Relaxed structures from a DFT study of these cases:
- MoCl5 adsorbed on a full inhibitor layer of trimethoxy(propyl)silane (bound by Si(nPr)(OMe)3 + H* → SiC5H13O2* + CH4O; 2.5 per nm²) on amorphous HfO2 with 6.7 OH per nm²
- the reaction [C5H13O2Si]* + MoCl5 → Cl* + [C5H13O2Si]MoCl4* at a full inhibitor layer of trimethoxy(propyl)silane (bound by Si(nPr)(OMe)3 + H* → SiC5H13O2* + CH4O; 2.5 per nm²) on amorphous HfO2 with 6.7 OH per nm²
- the reaction MoCl5 → MoCl4* + Cl* at a full inhibitor layer of trimethoxy(propyl)silane (bound by Si(nPr)(OMe)3 + H* → SiC5H13O2* + CH4O; 2.5 per nm²) on amorphous HfO2 with 6.7 OH per nm²
- the reaction O-H* + MoCl5 → O-MoCl4* + HCl at a full inhibitor layer of trimethoxy(propyl)silane (bound by Si(nPr)(OMe)3 + H* → SiC5H13O2* + CH4O; 2.5 per nm²) on amorphous HfO2 with 6.7 OH per nm²
- MoCl5 adsorbed on a full inhibitor layer of trimethoxy(propyl)silane (bound by Si(nPr)(OMe)3 + H* → SiC5H13O2* + CH4O; 2.5 per nm²), less one molecule per cell, on amorphous HfO2 with 6.7 OH per nm²
- the reaction O-H* + MoCl5 → O-MoCl4* + HCl at a full inhibitor layer of trimethoxy(propyl)silane (bound by Si(nPr)(OMe)3 + H* → SiC5H13O2* + CH4O; 2.5 per nm²), less one molecule per cell, on amorphous HfO2 with 6.7 OH per nm²
- the reaction O-[C5H13O2Si]* + MoCl5 → O-MoCl4* + [C5H13O2Si]Cl* at a full inhibitor layer of trimethoxy(propyl)silane (bound by Si(nPr)(OMe)3 + H* → SiC5H13O2* + CH4O; 2.5 per nm²), less one molecule per cell, on amorphous HfO2 with 6.7 OH per nm²

They can include metastable forms and reference structures, such as a clean host or a free molecule. Learned potentials proposed many of the starting structures, and made any amorphous part.

A slab (C15Cl4H49Hf28MoO69Si3, net moment 1 μB), relaxed in r2SCAN+rVV10 with the first 49 atoms held:
169
Lattice="11.0452 0 0 -0.3012 10.8186 0 0 0 32.5" pbc="T T F"
H 3.936 6.808 6
O 4.147 7.473 6.655
H 0.503 1.544 7.021
H 2.618 3.776 7.005
O 1.034 0.885 7.479
O 1.971 3.436 7.627
H 6.892 8.544 7.691
O 1.544 9.102 7.869
O 9.528 8.735 8.066
Hf 3.057 7.979 8.209
H 4.377 10.627 8.22
O 2.018 6.307 8.3
O 4.565 9.685 8.312
O 6.901 8.257 8.61
Hf -0.088 9.996 8.559
O 10.165 4.413 8.75
Hf 2.333 1.742 8.914
O 4.261 1.958 8.916
Hf 1.026 4.792 8.981
H 6.879 6.044 8.958
O 9.872 0.572 9.287
O 6.962 5.309 9.578
O 7.571 2.533 9.751
Hf 8.725 8.243 9.782
O 1.72 0.124 9.932
Hf 5.617 9.168 10.042
O 1.548 3.061 10.13
Hf 8.717 4.309 10.109
O 3.958 7.954 10.117
Hf 5.618 2.347 10.356
O 9.403 6.454 10.389
O 10.53 9.066 10.431
O 5.564 0.263 10.567
Hf 8.797 1.012 10.78
O 7.66 9.826 10.836
O 0.983 5.385 10.872
O 5.046 4.194 10.951
O 6.887 7.56 10.973
O 9.74 2.813 11.216
Hf 6.206 5.764 11.69
O 1.466 8.172 11.661
Hf 0.733 10.249 11.7
Hf -0.152 6.857 11.828
Hf 0.517 3.438 11.92
O 7.726 4.499 11.956
O 4.279 2.079 12.061
O 6.846 1.814 12.203
Hf 3.387 7.977 12.179
O 5.192 9.052 12.168
O 9.973 0.165 12.243
O 1 1.465 12.318
O 4.195 6.111 12.334
O 10.284 5.031 12.561
O 2.834 10.163 12.568
Hf 5.143 0.305 12.659
Hf 4.006 4.029 12.733
Hf 7.39 8.704 12.74
O 9.392 8.101 12.772
O 2.104 3.768 13.162
O 6.758 6.861 13.451
O 6.696 10.468 13.495
Hf 7.466 3.122 13.611
O 5.709 4.105 13.675
O 0.479 9.896 13.715
O 0.357 6.88 13.91
Hf 10.824 1.073 13.973
O 8.849 1.721 14.232
O -0.076 3.153 14.186
O 2.98 8.07 14.241
Hf 10.188 5.173 14.533
O 4.438 0.236 14.581
O 8.231 4.718 14.694
Hf 10.174 8.575 14.745
Hf 2.276 10.043 14.736
O 7.925 8.777 14.835
H 5.815 4.807 14.928
O 3.208 5.073 14.99
Hf 7.948 0.154 15.126
O 1.584 1.225 15.09
Hf 1.871 3.361 15.167
O 6.584 1.709 15.261
O 9.654 10.535 15.289
Hf 7.332 6.738 15.367
Hf 1.976 6.778 15.523
O 3.82 2.793 15.611
O 9.399 6.833 15.589
O 0.777 5.032 15.687
O 5.907 5.307 15.816
O 0.967 8.595 15.855
Hf 4.866 1.317 16.282
H 9.622 3.363 16.258
O 5.917 7.767 16.411
H 5.944 8.726 16.41
O 3.112 10.382 16.7
Hf 4.293 4.661 16.849
H 4.365 7.252 16.764
H 9.607 5.075 16.861
O 3.513 6.746 16.91
C 9.642 4.021 17.132
O 6.341 10.501 17.075
O 5.509 2.982 17.42
O 2.345 3.961 17.431
H 8.724 3.829 17.69
Cl 9.012 9.029 17.741
O 0.965 6.261 17.769
O 10.776 3.747 17.919
H 1.032 1.312 18.043
H 0.161 10.494 17.987
Cl 9.038 1.308 18.106
H 6.168 3.063 18.128
Si 1.079 4.642 18.205
H 9.554 6.599 18.202
Si 2.584 10.645 18.213
H 0.65 8.208 18.276
O 3.889 1.168 18.394
C 1.144 0.336 18.532
O 7.568 6.194 18.481
H 4.839 8.922 18.534
Mo 7.344 10.415 18.537
O 5.073 5.303 18.624
C 0.992 7.297 18.761
C 8.897 6.265 18.998
H 2.005 7.438 19.12
H 9.248 5.293 19.342
O 2.985 9.515 19.299
Si 6.448 5.4 19.426
C 4.195 8.785 19.41
C 3.727 2.03 19.533
H 2.764 2.528 19.461
H 4.518 2.772 19.53
H 3.976 7.715 19.461
O 7.06 3.865 19.641
H 0.329 7.059 19.593
H 8.956 6.984 19.82
C 0.72 0.444 20.012
Cl 6.467 0.902 20.001
H 9.004 3.258 20.016
H 10.868 1.069 20.063
C 1.141 4.488 20.06
H 1.008 3.411 20.238
H 10.403 9.375 20.162
H 4.722 9.102 20.309
H 3.782 1.435 20.447
H 0.199 4.922 20.425
Cl 7.426 8.998 20.363
H 3.249 4.674 20.492
H 1.48 0.977 20.591
C 8.109 3.569 20.56
H 1.028 9.31 20.736
C 0.132 9.93 20.695
C 2.296 4.999 20.916
H 2.326 6.092 20.894
C 6.271 6.123 21.137
H 5.601 6.986 21.071
H 7.801 2.755 21.215
H 8.361 4.435 21.178
H 7.226 6.535 21.482
H -0.219 10.091 21.716
H 4.826 4.669 21.839
C 5.735 5.155 22.199
H 2.22 3.433 22.415
H 6.452 4.349 22.37
C 2.156 4.524 22.358
H 1.182 4.814 22.763
H 2.924 4.94 23.01
H 4.703 6.645 23.393
C 5.452 5.86 23.521
H 6.358 6.334 23.907
H 5.088 5.165 24.281

A slab (C15H50Hf28O69Si3), relaxed in r2SCAN+rVV10 with the first 49 atoms held:
165
Lattice="11.0452 0 0 -0.3012 10.8186 0 0 0 30" pbc="T T F"
H 3.936 6.808 6
O 4.147 7.473 6.655
H 0.503 1.544 7.021
H 2.618 3.776 7.005
O 1.034 0.885 7.479
O 1.971 3.436 7.627
H 6.892 8.544 7.691
O 1.544 9.102 7.87
O 9.528 8.735 8.066
Hf 3.057 7.979 8.209
H 4.377 10.627 8.22
O 2.018 6.307 8.3
O 4.565 9.685 8.312
O 6.901 8.257 8.61
Hf -0.088 9.996 8.559
O 10.165 4.413 8.75
Hf 2.333 1.742 8.914
O 4.261 1.958 8.916
Hf 1.026 4.792 8.981
H 6.879 6.044 8.958
O 9.872 0.572 9.287
O 6.962 5.309 9.578
O 7.571 2.533 9.751
Hf 8.725 8.243 9.782
O 1.72 0.124 9.932
Hf 5.617 9.168 10.042
O 1.548 3.061 10.13
Hf 8.717 4.309 10.109
O 3.958 7.954 10.117
Hf 5.618 2.347 10.356
O 9.403 6.454 10.389
O 10.53 9.066 10.431
O 5.564 0.263 10.567
Hf 8.797 1.012 10.78
O 7.66 9.826 10.836
O 0.983 5.385 10.872
O 5.046 4.194 10.951
O 6.887 7.56 10.973
O 9.74 2.813 11.216
Hf 6.206 5.764 11.69
O 1.466 8.172 11.661
Hf 0.733 10.249 11.7
Hf -0.152 6.857 11.828
Hf 0.517 3.438 11.92
O 7.726 4.499 11.956
O 4.279 2.079 12.061
O 6.846 1.814 12.203
Hf 3.387 7.977 12.179
O 5.192 9.052 12.168
O 9.943 0.159 12.273
O 0.972 1.466 12.332
O 4.172 6.108 12.336
O 10.293 5.028 12.583
O 2.809 10.177 12.555
Hf 5.149 0.306 12.656
Hf 4.016 4.011 12.749
Hf 7.389 8.705 12.731
O 9.407 8.085 12.77
O 2.098 3.803 13.181
O 6.738 6.88 13.458
O 6.685 10.456 13.485
Hf 7.45 3.107 13.645
O 5.729 4.196 13.669
O 0.454 9.896 13.721
O 0.383 6.857 13.896
Hf 10.794 1.065 13.991
O -0.063 3.155 14.228
O 3.025 8.1 14.223
O 8.865 1.737 14.276
O 4.411 0.252 14.551
Hf 10.22 5.145 14.566
Hf 10.173 8.579 14.737
Hf 2.265 10.095 14.727
O 8.267 4.698 14.8
O 7.965 8.764 14.804
H 5.776 4.905 14.982
O 3.2 5.089 15.023
Hf 7.926 0.116 15.132
O 1.573 1.206 15.081
O 6.57 1.821 15.15
Hf 1.871 3.337 15.209
Hf 7.41 6.72 15.354
Hf 1.963 6.781 15.357
O 9.648 10.512 15.399
O 3.837 2.77 15.553
O 9.447 6.833 15.614
O 0.75 5.064 15.805
O 0.974 8.556 15.846
O 5.856 5.394 15.876
Hf 4.989 1.262 16.251
O 3.061 10.427 16.669
O 6.309 10.58 16.692
H -0.023 2.066 16.762
Hf 4.208 4.625 16.845
O 6.546 7.821 16.819
H 9.801 3.376 16.898
H 6.253 9.607 16.883
O 3.144 6.572 17.035
C 10.337 2.59 17.443
O 2.31 3.703 17.4
H 5.957 7.339 17.411
O 5.358 2.949 17.49
H -0.069 10.36 17.643
H 3.32 7.226 17.726
H 9.601 1.85 17.771
H 0.161 6.994 17.818
H 10.17 5.578 18.025
H 6.012 3.12 18.192
Si 2.983 10.287 18.263
O 4.534 0.553 18.522
C -0.156 6.227 18.531
O -0.035 3.09 18.569
Si 1.358 3.957 18.706
O 4.832 5.343 18.67
H 0.278 9.055 18.739
C 0.146 10.14 18.692
O 3.417 8.787 18.781
H 1.634 1.11 18.854
O 0.965 5.511 19.018
C 1.74 0.047 19.093
H 7.731 8.379 19.235
H 9.072 10.156 19.183
H 8.864 4.211 19.402
H 10.385 6.712 19.373
O 7.165 6.437 19.478
H 6.276 0.162 19.556
H 10.234 0.823 19.614
O 6.819 3.871 19.558
H 6.026 8.184 19.648
C 10.015 10.553 19.569
C 5.327 0.687 19.699
Si 6.007 5.305 19.755
C 7.036 7.8 19.84
H 5.517 1.745 19.882
H 2.974 7.098 19.859
H 2.927 2.603 20.034
H 8.374 2.602 19.97
C 8.151 3.669 20.022
C 2.995 8.178 20.007
H 1.878 0.009 20.183
C 2.201 3.392 20.263
H 1.995 8.509 20.294
H 4.806 0.263 20.561
H 2.785 4.239 20.642
H 10.139 10.191 20.594
H 3.701 8.423 20.806
H 0.607 2.102 20.918
H 7.275 7.944 20.9
H 8.267 4.001 21.059
C 1.214 2.911 21.333
C 5.412 5.453 21.524
H 4.427 5.935 21.535
H 0.511 3.72 21.565
H 4.623 3.461 21.821
H 6.08 6.141 22.057
H 6.302 3.622 22.266
C 5.336 4.135 22.306
H 2.599 1.634 22.407
C 1.884 2.435 22.614
H 2.435 3.244 23.098
H 1.151 2.052 23.328
C 4.936 4.345 23.76
H 3.977 4.866 23.83
H 4.842 3.398 24.297
H 5.676 4.957 24.281

A slab (C15Cl5H50Hf28MoO69Si3, net moment 2.7 μB), relaxed in r2SCAN+rVV10 with the first 49 atoms held:
171
Lattice="11.0452 0 0 -0.3012 10.8186 0 0 0 32.5" pbc="T T F"
H 3.936 6.808 6
O 4.147 7.473 6.655
H 0.503 1.544 7.021
H 2.618 3.776 7.005
O 1.034 0.885 7.479
O 1.971 3.436 7.627
H 6.892 8.544 7.691
O 1.544 9.102 7.869
O 9.528 8.735 8.066
Hf 3.057 7.979 8.209
H 4.377 10.627 8.22
O 2.018 6.307 8.3
O 4.565 9.685 8.312
O 6.901 8.257 8.61
Hf -0.088 9.996 8.559
O 10.165 4.413 8.75
Hf 2.333 1.742 8.914
O 4.261 1.958 8.916
Hf 1.026 4.792 8.981
H 6.879 6.044 8.958
O 9.872 0.572 9.287
O 6.962 5.309 9.578
O 7.571 2.533 9.751
Hf 8.725 8.243 9.782
O 1.72 0.124 9.932
Hf 5.617 9.168 10.042
O 1.548 3.061 10.13
Hf 8.717 4.309 10.109
O 3.958 7.954 10.117
Hf 5.618 2.347 10.356
O 9.403 6.454 10.389
O 10.53 9.066 10.431
O 5.564 0.263 10.567
Hf 8.797 1.012 10.78
O 7.66 9.826 10.836
O 0.983 5.385 10.872
O 5.046 4.194 10.951
O 6.887 7.56 10.973
O 9.74 2.813 11.216
Hf 6.206 5.764 11.69
O 1.466 8.172 11.661
Hf 0.733 10.249 11.7
Hf -0.152 6.857 11.828
Hf 0.517 3.438 11.92
O 7.726 4.499 11.956
O 4.279 2.079 12.061
O 6.846 1.814 12.203
Hf 3.387 7.977 12.179
O 5.192 9.052 12.168
O 10.084 0.236 12.225
O 0.912 1.423 12.335
O 4.164 6.113 12.32
O 10.284 5.024 12.534
O 2.801 10.183 12.556
Hf 5.164 0.318 12.674
Hf 4 4.035 12.713
O 9.402 8.15 12.736
Hf 7.35 8.632 12.784
O 2.12 3.614 13.152
O 6.766 6.815 13.481
O 6.709 10.439 13.474
O 5.691 4.152 13.639
Hf 7.431 3.095 13.675
O 0.455 9.925 13.729
O 0.382 6.866 13.876
Hf 10.802 1.064 14.115
O -0.087 3.139 14.139
O 2.963 8.077 14.237
O 8.854 1.698 14.277
Hf 10.147 5.148 14.51
O 4.401 0.243 14.568
Hf 10.161 8.567 14.719
Hf 2.271 10.03 14.745
O 8.234 4.648 14.763
O 7.982 8.762 14.836
H 5.659 4.927 14.882
O 3.143 5.065 14.992
O 1.541 1.235 15.118
O 6.542 1.81 15.128
Hf 7.903 0.088 15.15
Hf 1.865 3.347 15.203
O 9.641 10.511 15.432
Hf 7.347 6.707 15.521
Hf 1.897 6.753 15.487
O 9.446 6.834 15.5
O 3.781 2.762 15.731
O 0.7 4.996 15.673
O 5.744 5.378 15.787
O 0.963 8.586 15.838
Hf 5.001 1.238 16.286
O 6.002 8.014 16.34
H 5.125 7.63 16.509
H 9.442 3.63 16.63
H 6.079 9.509 16.636
O 6.251 10.532 16.648
H 10.859 2.513 16.724
O 2.992 10.494 16.702
Hf 4.234 4.584 16.889
O 3.483 6.713 16.899
C 10.108 3.076 17.3
O 2.216 3.967 17.408
O 5.455 2.959 17.504
O 0.974 6.335 17.72
H 3.308 7.149 17.745
H 9.499 2.325 17.812
Cl 7.907 5.815 17.803
H 0.104 0.142 17.934
H 0.2 8.207 17.933
H 5.969 3.133 18.311
O 10.699 3.91 18.255
Si 1.062 4.738 18.272
Si 2.91 10.481 18.306
H 10.115 6.89 18.352
C 0.101 7.24 18.418
O 4.63 0.542 18.507
H 1.905 1.635 18.771
H 5.194 7.321 18.815
O 4.546 5.154 18.858
O 3.061 8.966 18.914
C 0.415 0.069 18.982
H 6.853 7.898 18.967
C 1.847 0.599 19.131
H 6.19 10.746 19.138
H 0.08 9.824 19.23
H 8.166 2.841 19.311
C 5.626 0.463 19.532
H 0.404 7.315 19.465
C 5.953 7.644 19.516
H 9.453 0.487 19.716
H 10.542 1.888 19.735
H 5.907 1.474 19.827
C 10.484 0.808 19.891
O 6.487 3.801 19.946
C 7.865 3.51 20.118
H 8.476 4.409 20.055
C 1.429 4.869 20.082
H 5.589 8.485 20.102
H 2.104 0.654 20.198
Si 5.446 5.046 20.176
H 2.04 5.766 20.229
H 2.085 4.034 20.342
C 2.79 8.66 20.283
O 6.249 6.554 20.437
H 4.933 10.758 20.405
H 3.133 7.642 20.474
H 1.721 8.725 20.496
H 3.883 2.378 20.566
H 10.505 5.586 20.67
Cl 8.862 8.206 20.685
H 10.713 0.612 20.942
H 10.796 3.909 21.036
C 0.226 4.894 21.036
H 3.325 9.329 20.962
H 8.026 3.009 21.075
C 3.714 2.358 21.648
H 3.495 5.067 21.676
H 2.66 2.591 21.818
C 4.539 4.768 21.789
H 3.885 1.337 21.999
Mo 7.439 7.324 22.189
H 5.651 2.996 22.334
C 4.616 3.349 22.37
C 0.618 5.284 22.456
H 4.956 5.471 22.514
H 1.068 6.281 22.476
Cl 7.721 5.192 22.833
Cl 5.542 8.399 22.784
H 1.351 4.586 22.869
H 10.8 5.299 23.124
H 4.341 3.374 23.428
Cl 8.625 8.15 23.963

A slab (C10Cl5H38Hf28MoO67Si2, net moment 1 μB), relaxed in r2SCAN+rVV10 with the first 49 atoms held:
151
Lattice="11.0452 0 0 -0.3012 10.8186 0 0 0 30" pbc="T T F"
H 3.936 6.808 6
O 4.147 7.473 6.655
H 0.503 1.544 7.021
H 2.618 3.776 7.005
O 1.034 0.885 7.479
O 1.971 3.436 7.627
H 6.892 8.544 7.691
O 1.544 9.102 7.87
O 9.528 8.735 8.066
Hf 3.057 7.979 8.209
H 4.377 10.627 8.22
O 2.018 6.307 8.3
O 4.565 9.685 8.312
O 6.901 8.257 8.61
Hf -0.088 9.996 8.559
O 10.165 4.413 8.75
Hf 2.333 1.742 8.914
O 4.261 1.958 8.916
Hf 1.026 4.792 8.981
H 6.879 6.044 8.958
O 9.872 0.572 9.287
O 6.962 5.309 9.578
O 7.571 2.533 9.751
Hf 8.725 8.243 9.782
O 1.72 0.124 9.932
Hf 5.617 9.168 10.042
O 1.548 3.061 10.13
Hf 8.717 4.309 10.109
O 3.958 7.954 10.117
Hf 5.618 2.347 10.356
O 9.403 6.454 10.389
O 10.53 9.066 10.431
O 5.564 0.263 10.567
Hf 8.797 1.012 10.78
O 7.66 9.826 10.836
O 0.983 5.385 10.872
O 5.046 4.194 10.951
O 6.887 7.56 10.973
O 9.74 2.813 11.216
Hf 6.206 5.764 11.69
O 1.466 8.172 11.661
Hf 0.733 10.249 11.7
Hf -0.152 6.857 11.828
Hf 0.517 3.438 11.92
O 7.726 4.499 11.956
O 4.279 2.079 12.061
O 6.846 1.814 12.203
Hf 3.387 7.977 12.179
O 5.192 9.052 12.168
O 10.031 0.194 12.236
O 4.169 6.115 12.327
O 0.964 1.46 12.351
O 2.804 10.182 12.549
O 10.301 5.022 12.588
Hf 5.175 0.315 12.654
Hf 4.01 4.003 12.747
O 9.411 8.127 12.76
Hf 7.373 8.665 12.763
O 2.083 3.789 13.161
O 6.789 6.853 13.486
O 6.702 10.449 13.483
Hf 7.467 3.125 13.646
O 5.753 4.228 13.585
O 0.46 9.918 13.728
O 0.377 6.863 13.89
Hf 10.81 1.069 14.058
O 8.869 1.714 14.233
O 3.014 8.11 14.234
O -0.069 3.151 14.26
O 4.419 0.262 14.534
Hf 10.203 5.14 14.577
Hf 10.163 8.59 14.732
Hf 2.284 10.08 14.719
O 8.277 4.665 14.818
H 5.718 4.996 14.779
O 7.97 8.773 14.835
O 3.17 5.167 14.976
Hf 7.916 0.128 15.14
O 1.572 1.229 15.104
O 6.578 1.858 15.13
Hf 1.877 3.338 15.209
O 3.887 2.839 15.381
Hf 1.908 6.794 15.366
O 9.644 10.524 15.406
Hf 7.389 6.741 15.476
O 9.458 6.851 15.583
O 5.771 5.46 15.689
O 0.734 5.061 15.823
O 0.961 8.581 15.838
Hf 4.97 1.328 16.206
O 3.062 10.469 16.643
O 6.282 7.967 16.666
O 6.268 10.643 16.668
Hf 4.212 4.735 16.759
H 6.159 9.659 16.82
O 2.955 6.51 17.148
H 5.598 7.532 17.192
O 2.416 3.618 17.281
O 5.314 3.054 17.443
H 9.044 4.107 17.526
H 9.85 5.708 17.503
H 0.182 10.079 17.528
O 7.786 5.762 17.646
H 1.744 4.055 17.821
H 3.192 7.203 17.783
C 9.046 5.121 17.937
H 5.894 3.174 18.214
Si 2.977 10.4 18.243
H 10.245 1.25 18.274
O 5.19 5.722 18.295
O 4.534 0.674 18.449
H 1.693 1.284 18.613
C 0.144 10.33 18.59
H 9.032 10.584 18.583
O 3.422 8.905 18.757
C 10.231 0.325 18.86
Si 6.659 5.613 18.904
C 1.731 0.252 18.991
H 9.211 5.065 19.013
H 7.857 8.437 19.014
H 0.092 9.374 19.122
H 6.157 8.599 19.352
H 6.271 1.08 19.457
O 6.807 4.072 19.497
C 5.196 1.06 19.648
Cl 0.334 3.606 19.809
C 7.111 8.311 19.806
H 10.149 0.606 19.914
H 4.857 2.05 19.956
H 1.805 0.348 20.081
H 8.452 2.95 20.063
H 3.509 7.382 20.121
C 3.358 8.462 20.116
C 7.066 6.839 20.233
Cl 0.13 6.792 20.348
H 4.998 0.34 20.445
C 7.657 3.553 20.51
Cl 3.324 4.495 20.649
H 2.389 8.69 20.566
H 8.032 6.576 20.684
H 4.153 8.916 20.713
H 7.47 10.281 20.663
H 6.324 6.704 21.033
C 7.433 9.234 20.974
H 8.118 4.349 21.1
H 7.064 2.928 21.18
Mo 1.286 5.133 21.336
H 8.404 8.985 21.412
H 6.685 9.14 21.766
Cl 2.218 6.621 22.858
Cl 0.264 4.029 23.001

A slab (C10Cl5H38Hf28MoO67Si2, net moment 1 μB), relaxed in r2SCAN+rVV10 with the first 49 atoms held:
151
Lattice="11.0452 0 0 -0.3012 10.8186 0 0 0 30" pbc="T T F"
H 3.936 6.808 6
O 4.147 7.473 6.655
H 0.503 1.544 7.021
H 2.618 3.776 7.005
O 1.034 0.885 7.479
O 1.971 3.436 7.627
H 6.892 8.544 7.691
O 1.544 9.102 7.87
O 9.528 8.735 8.066
Hf 3.057 7.979 8.209
H 4.377 10.627 8.22
O 2.018 6.307 8.3
O 4.565 9.685 8.312
O 6.901 8.257 8.61
Hf -0.088 9.996 8.559
O 10.165 4.413 8.75
Hf 2.333 1.742 8.914
O 4.261 1.958 8.916
Hf 1.026 4.792 8.981
H 6.879 6.044 8.958
O 9.872 0.572 9.287
O 6.962 5.309 9.578
O 7.571 2.533 9.751
Hf 8.725 8.243 9.782
O 1.72 0.124 9.932
Hf 5.617 9.168 10.042
O 1.548 3.061 10.13
Hf 8.717 4.309 10.109
O 3.958 7.954 10.117
Hf 5.618 2.347 10.356
O 9.403 6.454 10.389
O 10.53 9.066 10.431
O 5.564 0.263 10.567
Hf 8.797 1.012 10.78
O 7.66 9.826 10.836
O 0.983 5.385 10.872
O 5.046 4.194 10.951
O 6.887 7.56 10.973
O 9.74 2.813 11.216
Hf 6.206 5.764 11.69
O 1.466 8.172 11.661
Hf 0.733 10.249 11.7
Hf -0.152 6.857 11.828
Hf 0.517 3.438 11.92
O 7.726 4.499 11.956
O 4.279 2.079 12.061
O 6.846 1.814 12.203
Hf 3.387 7.977 12.179
O 5.192 9.052 12.168
O 10.034 0.197 12.234
O 4.169 6.115 12.327
O 0.964 1.459 12.35
O 10.3 5.022 12.588
O 2.803 10.183 12.55
Hf 5.175 0.315 12.654
Hf 4.01 4.003 12.748
O 9.412 8.128 12.761
Hf 7.372 8.663 12.764
O 2.082 3.787 13.162
O 6.789 6.851 13.487
O 6.704 10.449 13.482
Hf 7.466 3.125 13.646
O 5.752 4.227 13.585
O 0.459 9.918 13.729
O 0.379 6.862 13.889
Hf 10.807 1.07 14.056
O 8.865 1.713 14.232
O 3.018 8.11 14.234
O -0.071 3.15 14.258
O 4.419 0.259 14.535
Hf 10.204 5.14 14.576
Hf 10.165 8.59 14.735
Hf 2.284 10.08 14.72
O 8.279 4.664 14.819
H 5.72 4.994 14.782
O 7.97 8.772 14.837
O 3.174 5.163 14.972
Hf 7.912 0.127 15.141
O 1.57 1.228 15.1
O 6.575 1.856 15.132
Hf 1.878 3.335 15.21
O 3.887 2.835 15.382
Hf 1.912 6.792 15.364
O 9.64 10.525 15.402
Hf 7.39 6.741 15.478
O 9.46 6.851 15.583
O 5.774 5.456 15.692
O 0.737 5.059 15.82
O 0.968 8.579 15.838
Hf 4.969 1.325 16.211
O 3.057 10.489 16.649
O 6.277 7.965 16.664
O 6.256 10.635 16.663
Hf 4.213 4.73 16.758
H 6.149 9.65 16.81
O 2.962 6.503 17.143
H 5.584 7.534 17.181
O 2.419 3.617 17.28
H 0.216 10.771 17.311
O 5.31 3.042 17.445
H 9.857 5.752 17.506
H 9.086 4.135 17.575
O 7.791 5.767 17.638
H 1.748 4.061 17.817
H 3.185 7.202 17.779
C 9.064 5.161 17.953
H 5.917 3.166 18.195
Si 2.992 10.365 18.246
O 5.197 5.707 18.302
H 0.131 9.359 18.322
C 0.168 10.453 18.354
O 4.52 0.659 18.494
H 9.052 10.64 18.461
O 3.479 8.855 18.688
Si 6.67 5.598 18.898
C 10.243 0.182 18.987
H 10.239 1.275 18.961
H 9.224 5.144 19.032
C 1.74 0.096 19.084
H 1.765 1.193 19.111
H 8.081 8.354 19.11
H 6.363 8.593 19.232
O 6.828 4.051 19.472
C 4.986 1.151 19.747
H 6.058 0.957 19.825
H 4.798 2.223 19.808
Cl 0.38 3.747 19.793
C 7.238 8.272 19.805
H 8.392 2.831 20.046
H 9.858 10.697 20.034
Cl 0.359 6.985 20.096
H 3.892 7.413 20.08
C 3.65 8.476 20.059
H 1.414 10.585 20.13
C 7.084 6.81 20.239
C 7.669 3.522 20.487
H 4.477 9.027 20.512
H 4.471 0.652 20.572
H 2.738 8.645 20.634
H 7.548 10.24 20.681
Cl 3.342 4.585 20.784
H 8.004 6.498 20.75
H 8.219 4.306 21.012
H 6.291 6.726 20.996
C 7.452 9.198 20.995
H 7.053 2.988 21.214
Mo 1.292 5.327 21.302
H 8.359 8.931 21.542
H 6.615 9.131 21.697
Cl 2.17 6.853 22.818
Cl 0.021 4.425 22.918
